Relaxed surfaces of SiS2 (Pn-3m)

Miller indices refer to the conventional cell with roughly a = 15.4 Å. A slab's termination, or an adsorbate's site, needn't be the most stable one. Unless it was free, the lattice is the bulk crystal's, which may come from another functional.

A (110) slab (48 S and 24 Si atoms), relaxed in r2SCAN:
72
Lattice="14.9924 0 0 0 21.2024 0 0 0 24.3212" pbc="T T F"
S 0.587 0.001 7.718
S 6.909 10.601 7.718
S 14.053 3.276 8.67
S 8.436 7.325 8.67
S 8.436 13.877 8.669
S 14.053 17.927 8.669
Si 14.716 1.32 9.168
Si 7.772 9.281 9.168
Si 7.772 11.921 9.168
Si 14.716 19.883 9.168
S 13.209 0 9.903
S 9.279 10.601 9.903
S 6.239 5.229 10.348
S 1.257 5.372 10.348
S 1.257 15.831 10.347
S 6.239 15.973 10.347
Si 0.067 3.618 10.543
S 11.244 5.301 10.513
Si 7.429 6.983 10.543
Si 7.429 14.219 10.543
S 11.244 15.902 10.513
Si 0.068 17.585 10.543
S 1.176 1.818 10.67
S 6.32 8.783 10.67
S 6.32 12.419 10.669
S 1.176 19.385 10.669
S 8.746 3.509 12.095
S 13.742 7.092 12.095
S 13.742 14.111 12.096
S 8.746 17.693 12.096
S 13.742 3.509 12.226
S 3.748 3.659 12.161
Si 2.387 5.301 12.161
Si 5.109 5.301 12.161
Si 9.888 5.301 12.161
Si 12.601 5.301 12.161
S 3.748 6.942 12.161
S 8.746 7.092 12.226
S 8.746 14.111 12.225
S 3.748 14.26 12.161
Si 2.387 15.902 12.161
Si 5.109 15.902 12.161
Si 9.888 15.902 12.161
Si 12.601 15.902 12.161
S 3.748 17.544 12.161
S 13.742 17.693 12.225
S 6.32 1.818 13.651
S 1.176 8.783 13.651
S 1.176 12.419 13.652
S 6.32 19.385 13.652
Si 7.429 3.618 13.778
S 11.244 5.301 13.808
Si 0.067 6.983 13.778
Si 0.068 14.219 13.778
S 11.244 15.902 13.808
Si 7.429 17.585 13.778
S 1.257 5.229 13.974
S 6.239 5.372 13.974
S 6.239 15.831 13.974
S 1.257 15.973 13.974
S 9.279 0 14.418
S 13.209 10.601 14.418
Si 7.772 1.32 15.153
Si 14.716 9.281 15.153
Si 14.716 11.921 15.153
Si 7.772 19.883 15.153
S 8.436 3.276 15.652
S 14.053 7.325 15.652
S 14.053 13.877 15.652
S 8.436 17.927 15.652
S 6.909 0.001 16.603
S 0.587 10.601 16.603

A (110) slab (48 S and 24 Si atoms), relaxed in r2SCAN with the first 34 atoms held:
72
Lattice="14.9924 0 0 0 21.2024 0 0 0 22.6426" pbc="T T F"
S 13.757 3.49 10.419
S 8.732 7.111 10.419
S 8.732 14.092 10.419
S 13.757 17.712 10.419
S 8.732 3.49 10.545
S 3.748 3.663 10.482
Si 2.374 5.301 10.482
Si 5.122 5.301 10.482
Si 9.87 5.301 10.482
Si 12.618 5.301 10.482
S 3.748 6.938 10.482
S 13.757 7.111 10.545
S 13.757 14.092 10.545
S 3.748 14.265 10.482
Si 2.374 15.902 10.482
Si 5.122 15.902 10.482
Si 9.87 15.902 10.482
Si 12.618 15.902 10.482
S 3.748 17.539 10.482
S 8.732 17.712 10.545
S 11.244 5.301 12.119
S 11.244 15.902 12.119
Si 0 3.622 12.161
Si 7.496 6.979 12.161
Si 7.496 14.223 12.161
Si 0 17.58 12.161
S 1.158 1.832 12.314
S 6.261 5.238 12.292
S 1.236 5.364 12.292
S 6.339 8.769 12.314
S 6.339 12.433 12.314
S 1.236 15.839 12.292
S 6.261 15.965 12.292
S 1.158 19.371 12.314
S 8.321 3.011 7.031
S 14.167 7.59 7.031
S 14.167 13.612 7.031
S 8.321 18.191 7.031
Si 7.824 1.121 7.885
Si 14.665 9.48 7.885
Si 14.665 11.723 7.885
Si 7.824 20.081 7.885
S 1.262 5.278 8.646
S 6.234 5.323 8.646
S 1.262 15.924 8.646
S 6.234 15.88 8.646
S 9.422 0 8.782
S 11.244 5.301 8.842
S 13.067 10.601 8.782
S 11.244 15.902 8.842
Si 7.37 3.546 8.896
Si 0.126 7.055 8.896
Si 0.126 14.147 8.896
Si 7.37 17.657 8.896
S 6.268 1.768 9.23
S 1.228 8.833 9.23
S 1.228 12.369 9.23
S 6.268 19.434 9.23
S 13.34 0 13.502
S 9.149 10.601 13.502
Si 14.758 1.531 13.921
Si 7.73 9.07 13.921
Si 7.73 12.132 13.921
Si 14.758 19.672 13.921
S 13.896 3.472 14.003
S 8.592 7.129 14.003
S 8.592 14.073 14.003
S 13.896 17.73 14.003
S 0.695 1.05 15.781
S 6.802 9.551 15.781
S 6.802 11.652 15.781
S 0.695 20.152 15.781

A (211) slab (96 S and 48 Si atoms), relaxed in r2SCAN with the first 62 atoms held:
144
Lattice="21.2024 0 0 0 25.9676 0 0 0 26.0339" pbc="T T F"
S 5.301 0.827 10.902
S 15.902 0.827 10.902
Si 8.923 7.285 10.926
Si 12.28 7.285 10.926
Si 8.923 20.269 10.926
Si 12.28 20.269 10.926
S 8.854 9.421 11.038
S 12.349 9.421 11.038
S 5.238 18.076 10.963
S 8.769 18.139 11.014
S 12.433 18.139 11.014
S 15.965 18.076 10.963
Si 5.301 2.957 11.079
Si 15.902 2.957 11.079
Si 5.301 15.941 11.079
Si 15.902 15.941 11.079
S 7.111 3.563 12.044
S 14.092 3.563 12.044
S 3.49 3.666 11.972
S 17.712 3.666 11.972
Si 6.979 5.699 12.048
Si 14.223 5.699 12.048
Si 6.979 18.682 12.048
Si 14.223 18.682 12.048
S 7.132 20.812 11.959
S 14.07 20.812 11.959
S 10.601 20.978 12.047
S 8.769 6.492 12.905
S 12.433 6.492 12.905
S 5.238 6.519 12.981
S 15.965 6.519 12.981
S 1.832 15.148 13.129
S 5.364 15.12 13.053
S 15.839 15.12 13.053
S 19.371 15.148 13.129
S 0 0.662 13.987
Si 3.622 2.957 13.986
Si 17.58 2.957 13.986
Si 3.622 15.941 13.986
Si 17.58 15.941 13.986
S 3.49 18.076 13.989
S 17.712 18.076 13.989
S 3.469 0.827 14.074
S 17.734 0.827 14.074
S 7.111 17.974 14.062
S 14.092 17.974 14.062
S 1.832 3.501 15.02
S 19.371 3.501 15.02
Si 5.301 5.699 14.955
Si 15.902 5.699 14.955
S 1.747 12.219 14.996
S 19.455 12.219 14.996
Si 5.301 18.682 14.955
Si 15.902 18.682 14.955
Si 1.679 1.371 15.108
Si 19.524 1.371 15.108
S 5.364 3.563 15.071
S 15.839 3.563 15.071
Si 1.679 14.354 15.108
Si 19.524 14.354 15.108
S 5.301 20.812 15.132
S 15.902 20.812 15.132
S 8.513 23.85 7.024
S 12.69 23.85 7.024
S 6.021 13.266 7.373
S 15.182 13.266 7.373
S 5.393 25.775 7.614
S 15.809 25.775 7.614
S 10.601 9.392 7.837
S 7.146 9.742 7.908
S 14.057 9.742 7.908
Si 7.332 25.12 8.262
Si 13.871 25.12 8.262
Si 6.843 11.723 8.616
Si 14.359 11.723 8.616
S 8.122 1.088 8.723
S 13.08 1.088 8.723
S 8.813 20.851 8.861
S 12.39 20.851 8.861
Si 6.016 1.357 8.966
Si 15.187 1.357 8.966
S 5.344 3.384 8.952
S 15.859 3.384 8.952
Si 8.964 10.092 9.011
Si 12.239 10.092 9.011
Si 8.865 22.982 8.966
Si 12.337 22.982 8.966
S 8.861 12.201 9.173
S 12.341 12.201 9.173
Si 5.5 13.866 9.363
Si 15.702 13.866 9.363
S 3.8 15.076 9.807
S 17.402 15.076 9.807
S 10.601 6.483 9.87
S 10.601 23.799 9.901
S 7.239 23.865 10.006
S 13.964 23.865 10.006
S 7.138 6.487 10.064
S 14.064 6.487 10.064
S 7.034 15.129 10.166
S 14.169 15.129 10.166
S 5.488 11.926 10.253
S 15.715 11.926 10.253
S 5.114 9.713 15.781
S 16.089 9.713 15.781
S 3.568 6.511 15.868
S 17.635 6.511 15.868
S 3.463 15.152 15.97
S 17.74 15.152 15.97
S 3.362 23.742 16.028
S 17.84 23.742 16.028
S 0 23.808 16.133
S 6.801 6.563 16.227
S 14.401 6.563 16.227
S 0 15.157 16.164
Si 5.101 7.773 16.671
Si 16.101 7.773 16.671
S 1.74 9.439 16.861
S 19.462 9.439 16.861
Si 1.637 11.547 17.023
Si 19.565 11.547 17.023
S 5.257 18.255 17.082
S 15.945 18.255 17.082
Si 4.585 20.283 17.068
Si 16.617 20.283 17.068
Si 1.736 24.625 17.068
Si 19.466 24.625 17.068
S 1.789 0.788 17.173
S 19.414 0.788 17.173
S 2.479 20.552 17.311
S 18.724 20.552 17.311
Si 3.758 9.916 17.418
Si 17.444 9.916 17.418
Si 3.269 22.487 17.772
Si 17.933 22.487 17.772
S 3.455 11.898 18.126
S 17.747 11.898 18.126
S 0 12.248 18.197
S 5.208 21.832 18.42
S 15.994 21.832 18.42
S 4.58 8.374 18.661
S 16.622 8.374 18.661
S 2.088 23.757 19.01
S 19.114 23.757 19.01
